Relaxed structures from a DFT study of these cases:
- In in place of one Al atom in the top plane of the Al-terminated θ-CuAl2(001) surface
- In in place of one Al atom 2.3 Å below the Al-terminated θ-CuAl2(001) surface
- In in place of one Al atom 4.7 Å below the Al-terminated θ-CuAl2(001) surface

They can include metastable forms, forms that only their symmetry keeps from distorting, and reference structures, such as a clean host or a free molecule. Many lattices were held, and may come from another functional. Learned potentials proposed many of the starting structures, and made any amorphous part.

A slab (47 Al, 20 Cu and 1 In atoms), relaxed in rev-vdW-DF2 with the first 24 atoms held:
68
Lattice="8.5418 0 0 0 8.5418 0 0 0 25.7" pbc="T T F"
Al 2.135 0.783 5.5
Al 5.054 2.135 5.5
Al 7.758 2.135 5.5
Al 2.135 3.488 5.5
Al 6.406 5.054 5.5
Al 0.783 6.406 5.5
Al 3.488 6.406 5.5
Al 6.406 7.758 5.5
Cu 0 0 6.717
Cu 4.271 0 6.717
Cu 0 4.271 6.717
Cu 4.271 4.271 6.717
Al 6.406 0.783 7.934
Al 0.783 2.135 7.934
Al 3.488 2.135 7.934
Al 6.406 3.488 7.934
Al 2.135 5.054 7.934
Al 5.054 6.406 7.934
Al 7.758 6.406 7.934
Al 2.135 7.758 7.934
Cu 0 0 9.15
Cu 4.271 0 9.15
Cu 0 4.271 9.15
Cu 4.271 4.271 9.15
Al 2.134 0.776 10.362
Al 5.048 2.136 10.369
Al 7.757 2.136 10.365
Al 2.133 3.495 10.362
Al 6.402 5.051 10.354
Al 0.774 6.407 10.361
Al 3.492 6.407 10.354
Al 6.402 7.761 10.355
Cu 4.265 0 11.566
Cu 8.536 0.001 11.56
Cu 4.265 4.272 11.565
Cu 8.536 4.271 11.56
Al 0.777 2.136 12.744
Al 7.743 6.407 12.748
Al 6.398 0.771 12.757
Al 3.493 2.136 12.764
Al 6.398 3.499 12.756
Al 2.133 5.054 12.753
Al 5.029 6.407 12.758
Al 2.133 7.761 12.754
Cu 4.269 4.275 13.998
Cu 8.531 4.275 13.978
Cu 4.269 8.539 13.999
Cu 8.531 8.539 13.979
Al 2.127 0.786 15.146
Al 7.744 2.136 15.134
Al 2.128 3.483 15.144
Al 0.812 6.406 15.103
Al 5.049 2.136 15.165
Al 6.396 5.072 15.173
Al 3.537 6.406 15.205
Al 6.395 7.742 15.176
Cu 8.531 4.272 16.449
Cu 4.26 0.023 16.484
Cu 4.26 4.247 16.481
Cu 8.53 8.541 16.451
Al 6.414 0.839 17.438
Al 3.384 2.135 17.441
Al 6.415 3.439 17.441
Al 2.11 5.085 17.436
Al 2.108 7.725 17.437
Al 0.76 2.135 17.46
Al 7.859 6.405 17.473
In 5.039 6.404 17.972

A slab (47 Al, 20 Cu and 1 In atoms), relaxed in rev-vdW-DF2 with the first 24 atoms held:
68
Lattice="8.5418 0 0 0 8.5418 0 0 0 25.7" pbc="T T F"
Al 2.135 0.783 5.5
Al 5.054 2.135 5.5
Al 7.758 2.135 5.5
Al 2.135 3.488 5.5
Al 6.406 5.054 5.5
Al 0.783 6.406 5.5
Al 3.488 6.406 5.5
Al 6.406 7.758 5.5
Cu 0 0 6.717
Cu 4.271 0 6.717
Cu 0 4.271 6.717
Cu 4.271 4.271 6.717
Al 6.406 0.783 7.934
Al 0.783 2.135 7.934
Al 3.488 2.135 7.934
Al 6.406 3.488 7.934
Al 2.135 5.054 7.934
Al 5.054 6.406 7.934
Al 7.758 6.406 7.934
Al 2.135 7.758 7.934
Cu 0 0 9.15
Cu 4.271 0 9.15
Cu 0 4.271 9.15
Cu 4.271 4.271 9.15
Al 2.129 0.781 10.356
Al 5.045 2.135 10.365
Al 7.761 2.135 10.363
Al 2.129 3.49 10.355
Al 6.403 5.047 10.36
Al 0.769 6.406 10.37
Al 3.483 6.406 10.354
Al 6.404 7.764 10.358
Cu 4.268 -0.001 11.562
Cu 8.53 0.003 11.567
Cu 4.267 4.27 11.563
Cu 8.53 4.266 11.567
Al 3.482 2.134 12.747
Al 2.129 5.023 12.727
Al 7.714 6.405 12.718
Al 2.13 7.787 12.726
Al 6.386 0.776 12.76
Al 0.776 2.134 12.765
Al 6.386 3.493 12.761
Al 5.024 6.405 12.753
Cu 4.251 0.005 13.993
Cu 8.5 0.063 13.998
Cu 8.5 4.205 13.999
Cu 4.251 4.262 13.994
Al 2.129 0.791 15.188
Al 5.045 2.134 15.163
Al 7.745 2.134 15.222
Al 2.129 3.473 15.188
Al 6.39 5.044 15.191
In 0.865 6.405 15.158
Al 3.629 6.405 15.195
Al 6.39 7.764 15.191
Cu 4.254 4.272 16.492
Cu 4.256 8.537 16.492
Cu 8.516 0.034 16.56
Cu 8.515 4.233 16.561
Al 6.366 0.822 17.489
Al 0.887 2.133 17.486
Al 3.507 2.133 17.5
Al 6.364 3.447 17.489
Al 2.142 5.064 17.543
Al 5.044 6.404 17.53
Al 7.669 6.404 17.523
Al 2.144 7.747 17.543

A slab (47 Al, 20 Cu and 1 In atoms), relaxed in rev-vdW-DF2 with the first 24 atoms held:
68
Lattice="8.5418 0 0 0 8.5418 0 0 0 25.7" pbc="T T F"
Al 2.135 0.783 5.5
Al 5.054 2.135 5.5
Al 7.758 2.135 5.5
Al 2.135 3.488 5.5
Al 6.406 5.054 5.5
Al 0.783 6.406 5.5
Al 3.488 6.406 5.5
Al 6.406 7.758 5.5
Cu 0 0 6.717
Cu 4.271 0 6.717
Cu 0 4.271 6.717
Cu 4.271 4.271 6.717
Al 6.406 0.783 7.934
Al 0.783 2.135 7.934
Al 3.488 2.135 7.934
Al 6.406 3.488 7.934
Al 2.135 5.054 7.934
Al 5.054 6.406 7.934
Al 7.758 6.406 7.934
Al 2.135 7.758 7.934
Cu 0 0 9.15
Cu 4.271 0 9.15
Cu 0 4.271 9.15
Cu 4.271 4.271 9.15
Al 6.406 5.027 10.343
Al 0.815 6.406 10.332
Al 6.406 7.785 10.343
Al 2.15 0.776 10.37
Al 5.048 2.134 10.365
Al 7.758 2.134 10.366
Al 2.15 3.494 10.368
Al 3.509 6.406 10.357
Cu 4.285 0.007 11.575
Cu 0.033 0.055 11.567
Cu 0.034 4.212 11.566
Cu 4.285 4.261 11.574
Al 6.41 0.789 12.779
Al 0.806 2.133 12.787
Al 3.52 2.134 12.775
Al 6.411 3.473 12.775
Al 2.148 5.03 12.778
Al 4.873 6.404 12.784
In 7.672 6.405 12.788
Al 2.147 7.779 12.779
Cu 4.284 0.006 14.028
Cu 0.031 0.051 14.046
Cu 0.032 4.216 14.044
Cu 4.286 4.26 14.025
Al 2.155 0.782 15.211
Al 5.049 2.133 15.207
Al 7.743 2.134 15.218
Al 2.157 3.486 15.208
Al 6.403 5.034 15.235
Al 0.815 6.404 15.235
Al 3.496 6.403 15.222
Al 6.401 7.775 15.238
Cu 0.003 -0.001 16.533
Cu 0.004 4.268 16.529
Cu 4.274 4.27 16.527
Cu 4.272 8.538 16.53
Al 6.404 0.828 17.516
Al 0.834 2.135 17.492
Al 3.463 2.134 17.516
Al 6.406 3.452 17.518
Al 2.14 5.075 17.519
Al 5.077 6.403 17.522
Al 7.711 6.404 17.494
Al 2.138 7.715 17.512
